Relaxed point defects in Li6CdGe3Te2S4Se4 (C2)

Each is one defect in a periodic cell, named by the atoms that it adds and removes. Nearby atoms may have rearranged, and its site needn't be the most stable one. Unless it was free, the lattice is the bulk crystal's, which may come from another functional.

Se in place of one Ge atom (Cd3Ge8Li18S12Se13Te6, charge +1, atomic moments summing to 0.6 μB), loosely relaxed in r2SCAN:
60
Lattice="6.3292 -8.8372 0.0186 6.3292 8.8372 0.0186 -0.007 0 12.7928" pbc="T T T"
S 4.488 1.373 0.484
S 4.51 -4.268 0.643
S 10.851 -1.287 0.556
Li 2.891 3.093 1.043
Li 2.94 -2.47 1.077
Li 9.134 0.317 1.115
Te 7.003 -1.419 1.762
Te 6.993 -7.364 1.926
Te 6.61 4.226 2.067
Li 4.979 -5.491 2.62
Li 4.937 0.272 2.572
Li 11.091 -2.126 2.678
Se 4.216 4.322 2.924
Se 3.18 -1.378 3.289
Se 9.56 1.626 3.26
Ge 1.338 -0.109 3.902
Ge 7.638 2.646 4.044
Se 7.603 -3.221 4.125
S 5.943 1.316 4.518
S 5.892 7.525 4.52
S 5.778 -4.366 4.633
Li 4.122 2.786 5.004
Li 3.823 -3.017 5.063
Li 10.241 -0.032 5.074
Se 2.058 1.379 5.596
Se 8.285 4.19 5.702
Se 8.411 -1.766 5.856
Cd 6.297 5.822 6.439
Cd 6.326 -6.069 6.525
Cd 6.378 -0.169 6.581
Se 4.299 -1.689 7.138
Se 4.32 4.184 7.119
Se 10.588 1.254 7.195
Li 2.387 -0.072 7.678
Li 8.702 2.85 7.823
Li 8.761 -3.173 7.922
S 6.749 -4.382 8.402
S 6.781 1.536 8.448
S 6.777 7.459 8.367
Ge 4.958 -3.142 8.887
Ge 11.302 -0.189 8.934
Ge 4.96 2.742 8.885
Se 3.054 1.562 9.463
Se 9.399 4.516 9.548
Se 9.421 -1.392 9.563
Li 7.703 -5.575 10.241
Li 7.653 6.19 10.203
Li 7.737 0.326 10.292
Te 5.656 -1.537 10.831
Te 5.644 -7.365 10.852
Te 5.575 4.362 10.885
Li 3.463 0.141 11.484
Li 9.775 -2.708 11.708
Li 9.866 3.275 11.675
S 8.063 -4.351 12.234
S 1.719 -1.389 12.158
S 8.113 1.686 12.228
Ge 6.193 2.589 12.716
Ge 6.3 -3.164 12.785
Ge 6.318 8.654 12.764

Te in place of one Li atom (Cd3Ge9Li17S12Se12Te7, charge +1), loosely relaxed in r2SCAN:
60
Lattice="6.3292 -8.8372 0.0186 6.3292 8.8372 0.0186 -0.007 0 12.7928" pbc="T T T"
Ge 6.258 8.504 0.035
S 4.277 -4.219 0.145
S 10.785 -1.469 0.624
S 4.459 1.585 0.625
Li 9.089 0.168 1.129
Li 2.716 -2.608 1.157
Li 2.638 3.103 1.22
Te 6.942 4.436 1.884
Te 6.861 -7.53 1.97
Te 6.774 -1.775 2.027
Li 4.948 0.404 2.586
Li 4.878 6.192 2.626
Te 4.72 -4.695 2.677
Se 9.761 1.898 3.18
Se 3.26 -1.313 3.258
Se 3.23 4.414 3.312
Ge 1.343 -0.208 3.909
Ge 7.689 2.955 3.905
Ge 7.769 -3.18 4.072
S 6.09 1.494 4.383
S 5.915 7.358 4.454
S 6.005 -4.213 5.012
Li 10.497 0.012 5.023
Li 4.055 2.736 5.032
Li 3.895 -2.918 5.082
Se 8.508 -1.541 5.6
Se 2.075 1.221 5.661
Se 8.371 4.288 5.71
Cd 6.44 -0.075 6.454
Cd 6.291 5.79 6.457
Cd 6.479 -6.157 6.688
Se 4.312 4.156 7.115
Se 4.392 -1.6 7.173
Se 10.666 1.232 7.216
Li 8.78 -3.012 7.707
Li 8.753 2.835 7.739
Li 2.405 -0.139 7.778
S 6.822 1.562 8.393
S 6.784 7.392 8.398
S 6.865 -4.317 8.452
Ge 5.036 -3.118 8.869
Ge 4.989 2.739 8.891
Ge 11.313 -0.256 8.958
Se 3.13 -4.318 9.426
Se 3.123 1.517 9.53
Se 9.422 -1.45 9.559
Li 7.715 -5.657 10.231
Li 7.727 0.288 10.208
Li 7.737 6.168 10.222
Te 5.664 -1.483 10.847
Te 5.64 -7.47 10.901
Te 5.66 4.36 10.87
Li 9.716 2.955 11.438
Li 9.802 -2.814 11.666
Li 3.459 0.225 11.686
S 8.036 -4.43 12.221
S 1.718 -1.41 12.177
S 7.998 1.48 12.256
Ge 6.275 -3.235 12.655
Ge 6.245 2.682 12.809

Te in place of one Li atom (Cd3Ge9Li17S12Se12Te7, charge +3), relaxed in r2SCAN:
60
Lattice="6.3292 -8.8372 0.0186 6.3292 8.8372 0.0186 -0.007 0 12.7928" pbc="T T T"
Ge 6.067 -3.04 0.067
S 4.374 -4.262 0.619
S 4.731 1.174 0.602
S 10.976 -1.225 0.695
Te 2.878 3.169 1.044
Li 9.181 0.326 1.145
Li 2.586 -2.717 1.169
Te 6.936 -7.324 1.915
Te 7.022 -1.493 1.954
Te 6.887 4.253 1.965
Li 4.759 -5.413 2.623
Li 5.065 6.293 2.58
Li 5.03 0.223 2.784
Se 3.217 -1.395 3.227
Se 9.507 -4.294 3.348
Se 9.575 1.546 3.278
Ge 7.48 -3.08 3.974
Ge 7.706 2.735 3.98
Ge 1.444 -0.21 4.053
S 5.808 -4.392 4.476
S 5.953 1.483 4.53
S 5.926 7.485 4.451
Li 10.279 -0.086 5.036
Li 3.91 -3.002 5.063
Li 4.056 2.777 5.155
Se 8.403 -1.739 5.647
Se 2.04 1.334 5.689
Se 8.37 4.234 5.665
Cd 6.267 -6.023 6.481
Cd 6.387 -0.113 6.511
Cd 6.368 5.792 6.454
Se 4.333 -1.655 7.149
Se 10.585 1.232 7.147
Se 4.319 4.25 7.17
Li 8.707 -3.068 7.8
Li 2.411 -0.107 7.779
Li 8.717 2.863 7.769
S 6.754 -4.355 8.357
S 6.782 1.575 8.415
S 6.801 7.429 8.372
Ge 4.946 -3.159 8.864
Ge 11.316 -0.218 8.858
Ge 4.965 2.758 8.893
Se 9.462 -1.424 9.55
Se 3.074 1.574 9.525
Se 9.401 4.501 9.539
Li 7.694 -5.577 10.157
Li 7.814 0.347 10.168
Li 7.641 6.157 10.221
Te 5.642 -7.362 10.792
Te 5.726 -1.507 10.8
Te 5.543 4.305 10.992
Li 3.572 0.119 11.482
Li 9.829 3.211 11.639
Li 9.851 -2.525 11.758
S 1.818 -1.369 12.142
S 7.923 -4.174 12.191
S 8.163 1.532 12.177
Ge 6.375 8.623 12.604
Ge 6.381 2.601 12.789

Te in place of one Li atom (Cd3Ge9Li17S12Se12Te7, charge -1), loosely relaxed in r2SCAN:
60
Lattice="6.3292 -8.8372 0.0186 6.3292 8.8372 0.0186 -0.007 0 12.7928" pbc="T T T"
Ge 6.206 8.52 0.046
Ge 6.289 -2.998 0.051
S 5.509 1.089 0.225
S 4.485 -4.131 0.611
S 10.723 -1.383 0.657
Te 3.187 1.738 0.968
Li 2.744 -2.621 1.237
Li 9.07 0.306 1.166
Te 6.992 4.392 1.944
Te 6.713 -7.435 2.005
Te 6.907 -1.406 2.073
Li 4.791 -5.365 2.61
Li 4.781 0.356 2.637
Li 4.799 6.12 2.588
Se 9.357 -4.348 3.271
Se 9.523 1.623 3.31
Se 3.105 -1.401 3.39
Ge 7.616 2.789 3.94
Ge 7.608 -3.075 3.976
Ge 1.208 -0.2 3.953
S 5.784 -4.289 4.506
S 5.815 1.583 4.451
S 5.752 7.384 4.451
Li 3.817 2.874 4.976
Li 3.845 -3.028 5.137
Li 10.185 -0.076 5.069
Se 8.297 -1.619 5.743
Se 1.902 1.293 5.662
Se 8.28 4.215 5.718
Cd 6.262 -5.919 6.433
Cd 6.317 -0.008 6.418
Cd 6.249 5.789 6.406
Se 4.312 -1.596 7.141
Se 4.277 4.187 7.143
Se 10.611 1.272 7.198
Li 8.731 -3.023 7.791
Li 2.384 -0.042 7.758
Li 8.726 2.872 7.827
S 6.778 7.44 8.318
S 6.784 -4.326 8.4
S 6.8 1.551 8.419
Ge 5.021 -3.039 8.892
Ge 11.327 -0.186 8.927
Ge 4.997 2.766 8.91
Se 3.139 -4.258 9.496
Se 3.076 1.625 9.526
Se 9.48 -1.42 9.606
Li 7.676 6.209 10.154
Li 7.807 -5.403 10.305
Li 7.808 0.358 10.295
Te 5.839 -7.459 10.849
Te 5.604 -1.387 10.834
Te 5.71 4.379 10.868
Li 3.939 -5.451 11.526
Li 3.257 0.124 11.595
Li 9.816 -2.806 11.755
S 8.675 1.761 12.061
S 1.585 -1.551 12.239
S 7.977 -4.227 12.34
Ge 6.831 2.78 12.645

Te in place of one Li atom (Cd3Ge9Li17S12Se12Te7, charge -3), loosely relaxed in r2SCAN:
60
Lattice="6.3292 -8.8372 0.0186 6.3292 8.8372 0.0186 -0.007 0 12.7928" pbc="T T T"
Ge 6.347 -3.256 0.085
Ge 6.332 2.825 0.103
S 11.406 -1.705 0.258
Li 9.933 0.264 0.353
S 4.536 1.63 0.595
S 4.644 -4.402 0.754
Li 2.804 -2.854 1.123
Li 2.71 3.186 1.317
Te 7.095 -1.403 1.825
Te 6.681 -7.391 1.95
Te 6.91 4.433 2.015
Li 10.951 -2.014 2.575
Li 4.96 0.36 2.591
Se 9.497 0.296 2.793
Se 3.134 -1.29 3.155
Se 9.568 -4.09 3.327
Te 10.734 2.387 3.71
Ge 1.262 -0.094 3.863
Ge 7.67 -2.898 3.974
Ge 7.721 2.619 4
S 5.608 1.57 4.51
S 5.927 7.405 4.502
S 5.861 -3.988 4.563
Li 3.739 -2.899 5.026
Li 10.317 -0.176 5.13
Li 3.824 2.992 5.052
Se 1.956 1.341 5.645
Se 8.286 -1.523 5.824
Se 8.243 4.379 5.781
Cd 6.188 -5.97 6.262
Cd 6.144 -0.01 6.356
Cd 6.313 5.86 6.52
Se 4.215 -1.636 7.229
Se 10.594 1.24 7.249
Se 4.226 4.317 7.199
Li 8.701 2.911 7.716
Li 2.303 -0.017 7.787
Li 8.634 -2.963 7.866
S 6.743 -4.38 8.311
S 6.732 1.6 8.327
S 6.726 7.485 8.46
Ge 4.985 -3.14 8.895
Ge 4.968 2.834 8.899
Ge 11.26 -0.139 9.039
Se 3.187 -4.437 9.567
Se 3.112 1.592 9.556
Se 9.348 -1.322 9.682
Li 7.749 6.092 10.134
Li 7.653 -5.568 10.209
Li 7.667 0.468 10.184
Te 5.825 -1.59 10.846
Te 5.637 4.401 10.862
Te 5.72 -7.448 10.963
Li 9.829 -2.823 11.642
Li 3.795 0.224 11.583
Li 9.924 3.265 11.781
S 2.281 -1.571 11.928
S 8.085 1.704 12.142
S 8.122 -4.415 12.25
Ge 0.546 -0.406 12.694

Te in place of one Li atom (Cd3Ge9Li17S12Se12Te7, charge +2, atomic moments summing to 0.6 μB), loosely relaxed in r2SCAN:
60
Lattice="6.3292 -8.8372 0.0186 6.3292 8.8372 0.0186 -0.007 0 12.7928" pbc="T T T"
Ge 6.123 -3.05 0.054
S 4.445 -4.298 0.617
S 10.886 -1.364 0.632
S 4.735 1.306 0.574
Te 3.103 3.416 1.009
Li 2.669 -2.718 1.177
Li 9.182 0.26 1.167
Te 6.875 -7.439 1.981
Te 6.971 -1.473 1.962
Te 6.933 4.291 1.967
Li 4.828 -5.505 2.611
Li 5.038 6.313 2.586
Li 4.932 0.253 2.737
Se 3.171 -1.402 3.257
Se 9.549 1.538 3.296
Se 9.566 -4.193 3.411
Ge 7.502 -3.059 3.973
Ge 1.331 -0.203 3.971
Ge 7.674 2.724 3.973
S 5.825 -4.383 4.459
S 5.894 1.495 4.501
S 5.873 7.421 4.494
Li 3.889 -3.031 5.043
Li 10.264 -0.098 5.064
Li 3.983 2.782 5.123
Se 8.348 -1.701 5.682
Se 2.006 1.301 5.654
Se 8.347 4.203 5.681
Cd 6.305 -5.999 6.461
Cd 6.329 -0.105 6.477
Cd 6.357 5.784 6.466
Se 4.302 -1.672 7.135
Se 10.624 1.267 7.154
Se 4.319 4.215 7.171
Li 8.714 -3.082 7.789
Li 2.397 -0.088 7.756
Li 8.725 2.843 7.785
S 6.755 -4.349 8.381
S 6.787 1.533 8.401
S 6.804 7.433 8.386
Ge 4.947 -3.142 8.868
Ge 11.329 -0.192 8.869
Ge 4.985 2.735 8.895
Se 9.454 -1.401 9.503
Se 3.091 1.559 9.539
Se 9.407 4.506 9.543
Li 7.691 -5.599 10.183
Li 7.781 0.314 10.194
Li 7.687 6.2 10.232
Te 5.659 -1.486 10.825
Te 5.663 -7.415 10.857
Te 5.645 4.313 10.915
Li 9.897 -2.577 11.634
Li 3.491 0.149 11.566
Li 9.885 3.2 11.626
S 7.995 -4.098 12.118
S 1.774 -1.396 12.196
S 8.218 1.533 12.178
Ge 6.326 8.58 12.749
Ge 6.453 2.644 12.771

Te in place of one Li atom (Cd3Ge9Li17S12Se12Te7, charge -2, atomic moments summing to 0.6 μB), relaxed in r2SCAN:
60
Lattice="6.3292 -8.8372 0.0186 6.3292 8.8372 0.0186 -0.007 0 12.7928" pbc="T T T"
Ge 6.317 -3.312 0.078
Ge 6.339 2.817 0.089
S 11.297 -1.718 0.297
Li 9.726 0.19 0.272
S 4.565 1.626 0.629
S 4.606 -4.446 0.739
Li 2.842 -2.817 1.172
Li 2.777 3.205 1.282
Te 7.023 -1.5 1.842
Te 6.863 -7.459 1.929
Te 6.914 4.47 1.989
Li 10.86 -1.953 2.625
Li 5.019 0.368 2.618
Se 9.33 0.239 2.693
Se 3.24 -1.33 3.246
Se 9.615 -4.109 3.313
Te 10.413 2.349 3.656
Ge 1.351 -0.138 3.893
Ge 7.685 -2.974 3.972
Ge 7.75 2.847 4.047
S 5.91 -4.162 4.485
S 5.804 1.587 4.506
S 5.938 7.436 4.479
Li 3.935 2.969 5.018
Li 3.874 -2.969 5.067
Li 10.277 -0.145 5.059
Se 2.011 1.346 5.636
Se 8.319 -1.593 5.808
Se 8.258 4.443 5.843
Cd 6.252 -5.951 6.297
Cd 6.237 -0.034 6.375
Cd 6.252 5.909 6.517
Se 4.278 -1.638 7.208
Se 10.63 1.261 7.197
Se 4.236 4.296 7.182
Li 2.349 -0.03 7.76
Li 8.734 2.914 7.757
Li 8.649 -2.994 7.868
S 6.76 1.605 8.321
S 6.749 -4.38 8.353
S 6.747 7.5 8.471
Ge 4.998 -3.117 8.913
Ge 4.988 2.825 8.887
Ge 11.272 -0.123 8.998
Se 3.131 1.58 9.54
Se 3.16 -4.367 9.58
Se 9.364 -1.309 9.641
Li 7.68 -5.589 10.212
Li 7.626 0.418 10.166
Li 7.754 6.175 10.224
Te 5.77 -1.583 10.892
Te 5.64 4.408 10.86
Te 5.682 -7.425 10.973
Li 9.797 -2.847 11.578
Li 3.76 0.289 11.609
Li 9.863 3.285 11.767
S 2.152 -1.4 12.079
S 8.066 1.71 12.082
S 8.113 -4.431 12.236
Ge 0.322 -0.364 12.706

Te in place of one Cd atom (Cd2Ge9Li18S12Se12Te7, charge +4), loosely relaxed in r2SCAN:
60
Lattice="6.3292 -8.8372 0.0186 6.3292 8.8372 0.0186 -0.007 0 12.7928" pbc="T T T"
Ge 6.304 -3.264 0.087
S 4.452 1.549 0.501
S 10.77 -1.381 0.568
S 4.588 -4.494 0.67
Li 2.668 -3.096 0.767
Li 2.846 3.242 1.067
Li 8.984 0.191 1.198
Te 6.938 -7.383 1.839
Te 6.874 4.34 1.917
Te 6.759 -1.622 2.107
Li 4.923 0.536 2.518
Li 4.812 6.146 2.48
Li 4.913 -5.662 2.731
Se 9.507 1.531 3.254
Se 3.19 4.411 3.287
Se 3.256 -1.014 3.75
Ge 0.973 -0.24 3.689
Ge 7.647 2.751 3.868
Ge 7.816 -3.069 4.004
S 5.911 1.484 4.438
S 5.692 7.334 4.406
S 5.982 -4.448 4.783
Li 10.212 -0.014 5.022
Li 4.087 2.86 5.006
Li 3.902 -3.14 5.219
Se 2.484 0.686 5.321
Se 8.297 4.235 5.603
Se 8.394 -1.657 5.78
Cd 6.289 5.742 6.406
Cd 6.38 -0.048 6.456
Te 6.724 -5.791 6.706
Se 4.256 4.198 7.104
Se 4.401 -1.726 7.184
Se 10.99 1.563 7.173
Li 8.642 2.992 7.745
Li 2.502 -0.274 7.777
Li 8.908 -2.964 7.851
S 6.782 1.587 8.35
S 6.842 7.407 8.323
S 6.815 -4.244 8.565
Ge 4.965 2.765 8.852
Ge 11.547 -0.112 8.994
Ge 4.812 -3.037 9.067
Se 9.47 -1.037 9.299
Se 3.058 1.539 9.356
Se 9.381 4.454 9.652
Li 7.66 0.45 10.218
Li 7.625 6.175 10.266
Li 7.857 -5.654 10.407
Te 5.561 4.366 10.841
Te 5.715 -7.344 10.941
Te 5.682 -1.515 10.981
Li 9.765 -2.526 11.497
Li 3.411 0.261 11.543
Li 9.797 3.053 11.744
S 8.152 -4.212 12.223
S 1.735 -1.375 12.219
S 8.015 1.523 12.244
Ge 6.235 2.685 12.749
Ge 6.236 8.532 12.78

Te in place of one Cd atom (Cd2Ge9Li18S12Se12Te7, charge +2), loosely relaxed in r2SCAN:
60
Lattice="6.3292 -8.8372 0.0186 6.3292 8.8372 0.0186 -0.007 0 12.7928" pbc="T T T"
Ge 6.322 -3.21 0.025
Ge 6.331 2.684 0.023
Ge 6.327 8.548 0.023
S 4.542 -4.327 0.625
S 10.858 -1.395 0.611
S 4.545 1.55 0.595
Li 2.826 3.183 1.111
Li 2.806 -2.714 1.16
Li 9.16 0.257 1.176
Te 6.981 -7.421 1.918
Te 6.988 4.363 1.942
Te 6.95 -1.497 1.951
Li 4.9 -5.642 2.56
Li 4.904 0.365 2.597
Li 4.94 6.179 2.558
Se 3.212 -1.361 3.326
Se 9.531 1.542 3.324
Se 3.224 4.485 3.263
Ge 1.24 -0.252 3.813
Ge 7.757 -3.054 3.895
Ge 7.642 2.756 3.918
S 5.881 -4.317 4.403
S 5.859 1.523 4.449
S 5.823 7.385 4.445
Li 10.227 -0.125 5.027
Li 3.972 2.878 5.048
Li 3.849 -3.059 5.06
Se 1.985 1.217 5.605
Se 8.336 -1.68 5.715
Se 8.328 4.196 5.675
Te 6.366 -5.886 6.428
Cd 6.318 -0.06 6.419
Cd 6.317 5.766 6.416
Se 4.305 -1.677 7.126
Se 10.691 1.257 7.2
Se 4.305 4.196 7.158
Li 8.799 -3.048 7.782
Li 2.421 -0.119 7.797
Li 8.677 2.887 7.786
S 6.782 1.528 8.384
S 6.824 7.393 8.381
S 6.766 -4.274 8.466
Ge 4.996 2.757 8.914
Ge 4.894 -3.032 8.96
Ge 11.419 -0.225 9.005
Se 9.436 -1.316 9.477
Se 3.103 1.547 9.509
Se 9.426 4.495 9.573
Li 7.726 0.373 10.24
Li 7.748 -5.62 10.274
Li 7.7 6.179 10.267
Te 5.674 -7.409 10.919
Te 5.681 -1.482 10.913
Te 5.655 4.359 10.894
Li 9.837 -2.7 11.649
Li 3.478 0.261 11.659
Li 9.821 3.187 11.715
S 8.104 -4.311 12.21
S 1.782 -1.394 12.21
S 8.11 1.553 12.236

Te in place of one Cd atom (Cd2Ge9Li18S12Se12Te7, charge +1, atomic moments summing to 0.6 μB), loosely relaxed in r2SCAN:
60
Lattice="6.3292 -8.8372 0.0186 6.3292 8.8372 0.0186 -0.007 0 12.7928" pbc="T T T"
Ge 6.328 -3.189 0.022
Ge 6.322 2.681 0.023
Ge 6.33 8.549 0.024
S 4.576 -4.342 0.644
S 10.867 -1.395 0.63
S 4.534 1.569 0.633
Li 2.816 -2.756 1.103
Li 9.192 0.293 1.138
Li 2.807 3.209 1.13
Te 7.004 -7.459 1.931
Te 7.033 -1.448 1.884
Te 7.014 4.356 1.926
Li 4.975 -5.574 2.64
Li 4.932 0.31 2.6
Li 4.983 6.165 2.55
Se 3.244 -1.464 3.243
Se 9.568 1.565 3.304
Se 3.254 4.533 3.251
Ge 1.302 -0.328 3.783
Ge 7.794 -2.979 3.877
Ge 7.669 2.756 3.919
S 5.997 -4.217 4.42
S 5.87 1.538 4.441
S 5.855 7.349 4.43
Li 3.938 2.872 5.026
Li 3.922 -3.052 5.083
Li 10.315 -0.067 5.052
Se 1.969 1.17 5.527
Se 8.396 -1.596 5.696
Se 8.352 4.194 5.68
Te 6.342 -5.998 6.418
Cd 6.322 -0.06 6.418
Cd 6.321 5.748 6.418
Se 4.249 -1.598 7.138
Se 4.288 4.195 7.15
Se 10.694 1.186 7.3
Li 8.723 -3.047 7.755
Li 2.334 -0.07 7.782
Li 8.711 2.873 7.804
S 6.651 -4.207 8.418
S 6.773 1.542 8.393
S 6.792 7.353 8.404
Ge 4.973 2.761 8.912
Ge 4.852 -2.977 8.96
Ge 11.351 -0.314 9.05
Se 3.076 1.566 9.526
Se 9.402 -1.444 9.582
Se 9.392 4.531 9.583
Li 7.674 -5.567 10.189
Li 7.707 0.318 10.234
Li 7.661 6.162 10.279
Te 5.65 -7.453 10.912
Te 5.626 4.356 10.911
Te 5.614 -1.447 10.957
Li 9.825 -2.748 11.721
Li 3.453 0.294 11.691
Li 9.838 3.21 11.704
S 8.072 -4.343 12.189
S 1.781 -1.394 12.197
S 8.107 1.575 12.2

Te in place of one Ge atom (Cd3Ge8Li18S12Se12Te7, charge +2), loosely relaxed in r2SCAN:
60
Lattice="6.3292 -8.8372 0.0186 6.3292 8.8372 0.0186 -0.007 0 12.7928" pbc="T T T"
S 10.837 -1.303 0.549
S 4.583 1.268 0.488
S 4.455 -4.279 0.659
Li 2.944 2.994 0.996
Li 2.89 -2.458 1.098
Li 9.142 0.28 1.161
Te 6.996 -7.364 1.904
Te 6.905 -1.448 1.913
Te 6.641 4.176 2.066
Li 4.941 -5.57 2.58
Li 4.993 6.656 2.591
Li 4.825 0.376 2.68
Se 4.274 4.286 2.853
Se 3.163 -1.354 3.306
Se 9.554 1.589 3.273
Te 7.709 -3.276 3.916
Ge 1.323 -0.082 3.907
Ge 7.663 2.641 4.076
S 5.687 -4.333 4.545
S 5.951 1.334 4.548
S 5.908 7.519 4.532
Li 4.155 2.818 5.017
Li 3.767 -2.957 5.097
Li 10.319 -0.003 5.061
Se 2.037 1.452 5.567
Se 8.31 4.185 5.723
Se 8.403 -1.678 5.753
Cd 6.29 -6.037 6.528
Cd 6.322 5.822 6.465
Cd 6.306 -0.127 6.618
Se 4.329 4.201 7.121
Se 4.279 -1.671 7.189
Se 10.576 1.277 7.183
Li 2.364 -0.015 7.667
Li 8.76 -3.146 7.854
Li 8.7 2.856 7.852
S 6.754 -4.351 8.388
S 6.786 7.481 8.367
S 6.775 1.546 8.474
Ge 4.954 -3.144 8.915
Ge 11.302 -0.178 8.91
Ge 4.945 2.75 8.898
Se 9.422 -1.399 9.515
Se 3.038 1.579 9.482
Se 9.399 4.516 9.579
Li 7.642 6.199 10.204
Li 7.705 -5.54 10.252
Li 7.758 0.31 10.278
Te 5.641 -7.367 10.835
Te 5.662 -1.53 10.873
Te 5.583 4.338 10.92
Li 3.433 0.131 11.484
Li 9.768 -2.695 11.677
Li 9.867 3.231 11.675
S 1.696 -1.391 12.164
S 8.151 1.613 12.236
S 8.056 -4.332 12.294
Ge 6.246 2.543 12.712
Ge 6.294 8.657 12.747
Ge 6.246 -3.216 12.79

Te in place of one Ge atom (Cd3Ge8Li18S12Se12Te7, charge +1, atomic moments summing to 0.6 μB), loosely relaxed in r2SCAN:
60
Lattice="6.3292 -8.8372 0.0186 6.3292 8.8372 0.0186 -0.007 0 12.7928" pbc="T T T"
S 4.478 1.431 0.504
S 4.495 -4.259 0.637
S 10.878 -1.293 0.565
Li 2.816 -2.568 1.127
Li 9.174 0.343 1.061
Li 2.87 3.133 1.106
Te 6.978 -1.33 1.643
Te 7.01 -7.381 1.944
Te 6.614 4.266 2.073
Li 4.927 -5.58 2.565
Li 4.907 0.296 2.565
Li 4.921 6.694 2.641
Se 3.971 4.455 3.059
Se 9.509 1.58 3.248
Se 3.201 -1.393 3.287
Ge 1.371 -0.121 3.925
Te 7.726 -3.245 3.97
Ge 7.609 2.668 4.003
S 5.908 1.343 4.5
S 5.918 7.533 4.548
S 5.75 -4.524 4.575
Li 3.851 -3.086 5.026
Li 4.089 2.806 5.027
Li 10.293 0.008 5.077
Se 2.076 1.355 5.631
Se 8.28 4.177 5.688
Se 8.498 -1.686 5.884
Cd 6.322 -6.115 6.549
Cd 6.374 -0.146 6.541
Cd 6.308 5.811 6.453
Se 4.319 -1.711 7.087
Se 4.318 4.195 7.138
Se 10.578 1.249 7.229
Li 2.409 -0.108 7.697
Li 8.683 2.849 7.812
Li 8.77 -3.147 7.947
S 6.762 -4.386 8.387
S 6.771 1.533 8.441
S 6.777 7.448 8.39
Ge 4.962 -3.151 8.852
Ge 4.956 2.743 8.896
Ge 11.305 -0.198 8.958
Se 3.059 1.548 9.476
Se 9.404 4.513 9.53
Se 9.426 -1.392 9.613
Li 7.707 -5.58 10.237
Li 7.666 6.185 10.218
Li 7.733 0.34 10.289
Te 5.651 -1.533 10.798
Te 5.645 -7.373 10.875
Te 5.577 4.373 10.89
Li 3.483 0.159 11.52
Li 9.784 -2.725 11.739
Li 9.851 3.284 11.669
S 8.049 -4.357 12.242
S 1.746 -1.387 12.164
S 8.092 1.708 12.219
Ge 6.272 -3.171 12.74
Ge 6.197 2.647 12.757
Ge 6.346 8.652 12.774

Li in place of one S atom (Cd3Ge9Li19S11Se12Te6, charge +1), relaxed in r2SCAN:
60
Lattice="6.3292 -8.8372 0.0186 6.3292 8.8372 0.0186 -0.007 0 12.7928" pbc="T T T"
Ge 6.269 8.696 0.029
Ge 6.162 -3.781 0.261
Li 9.602 2.909 0.527
S 10.863 -1.32 0.663
S 4.601 1.602 0.681
Li 2.79 -2.218 1.141
Li 8.925 0.022 1.192
Li 2.92 3.272 1.187
Te 7.16 4.456 1.788
Te 7.095 -7.345 1.941
Te 6.883 -1.69 1.95
Li 5.028 6.252 2.594
Li 5.108 0.373 2.661
Li 5.249 -5.551 2.869
Se 9.625 1.729 3.035
Se 3.299 -1.251 3.339
Se 3.309 4.559 3.337
Ge 7.741 2.899 3.852
Ge 7.766 -3.041 3.983
Ge 1.381 -0.082 3.961
S 5.908 7.533 4.432
S 6.036 1.625 4.478
S 5.983 -4.244 4.624
Li 10.325 0.085 4.967
Li 4.073 -2.877 5.122
Li 4.011 2.872 5.064
Se 8.416 4.394 5.544
Se 8.487 -1.554 5.687
Se 2.058 1.342 5.718
Cd 6.324 5.896 6.378
Cd 6.467 -0.043 6.498
Cd 6.419 -5.897 6.555
Se 10.65 1.389 7.204
Se 4.379 4.265 7.159
Se 4.425 -1.601 7.284
Li 8.658 3.036 7.575
Li 8.769 -2.956 7.818
Li 2.439 -0.085 7.788
S 6.761 7.49 8.392
S 6.841 -4.289 8.502
S 6.905 1.604 8.485
Ge 11.325 -0.105 8.929
Ge 5.054 2.823 8.908
Ge 4.997 -3.14 9.015
Se 3.203 1.577 9.524
Se 9.381 4.494 9.526
Se 9.411 -1.248 9.612
Li 9.22 2.023 10.11
Li 7.727 6.242 10.222
Li 7.836 -5.553 10.292
Li 7.283 0.025 10.338
Te 5.643 -7.279 10.907
Te 5.662 4.441 10.891
Te 5.464 -1.809 11.211
Li 9.767 -2.645 11.736
Li 3.539 0.342 11.685
S 1.718 -1.226 12.128
S 8.046 1.475 12.176
S 8.175 -4.358 12.277
Ge 6.305 2.732 12.753

Li in place of one S atom (Cd3Ge9Li19S11Se12Te6, charge +3), loosely relaxed in r2SCAN:
60
Lattice="6.3292 -8.8372 0.0186 6.3292 8.8372 0.0186 -0.007 0 12.7928" pbc="T T T"
Ge 6.296 8.683 0.067
S 4.617 1.605 0.646
S 10.885 -1.319 0.689
Li 9.157 0.297 1.12
Li 2.503 -2.324 1.313
Li 2.986 3.254 1.279
Te 7.105 -7.329 1.948
Te 7.116 4.345 1.889
Te 7.03 -1.488 2.131
Li 5.06 6.247 2.618
Li 4.906 0.494 2.691
Li 5.123 -5.862 3.104
Se 9.523 1.502 3.287
Se 3.298 -1.279 3.373
Se 3.359 4.539 3.383
Ge 7.702 2.78 3.942
Ge 1.39 -0.093 3.985
Ge 7.833 -3.145 4.116
S 5.902 7.548 4.444
S 5.946 1.553 4.54
S 5.959 -4.252 4.582
Li 4.02 -2.923 5.13
Li 10.299 -0.014 5.149
Li 4.003 2.86 5.147
Se 8.362 4.374 5.552
Se 2.058 1.333 5.74
Se 8.443 -1.639 5.809
Cd 6.29 5.882 6.36
Cd 6.405 -5.932 6.513
Cd 6.379 -0.116 6.495
Se 4.353 4.266 7.212
Se 4.339 -1.677 7.334
Se 10.619 1.42 7.259
Li 8.532 3.031 7.552
Li 2.377 -0.069 7.82
Li 8.806 -2.972 7.934
S 6.724 7.486 8.4
S 6.854 -4.331 8.488
S 6.84 1.54 8.455
Ge 4.981 -3.275 8.933
Ge 11.333 -0.082 8.946
Ge 5.038 2.813 8.934
Se 9.368 -1.158 9.643
Se 3.194 1.56 9.565
Se 9.362 4.404 9.588
Li 9.102 1.648 9.74
Li 7.73 6.282 10.204
Li 7.805 -5.592 10.255
Li 7.115 0.07 10.373
Te 5.751 4.414 10.879
Te 5.666 -7.275 10.96
Te 5.304 -1.871 11.241
Li 10.122 -2.562 11.603
Li 3.339 0.496 11.799
Li 9.666 3.288 11.865
S 8.074 1.497 12.099
S 8.412 -4.285 12.224
S 1.731 -1.27 12.165
Ge 7.01 -2.817 12.803
Ge 6.353 2.73 12.77
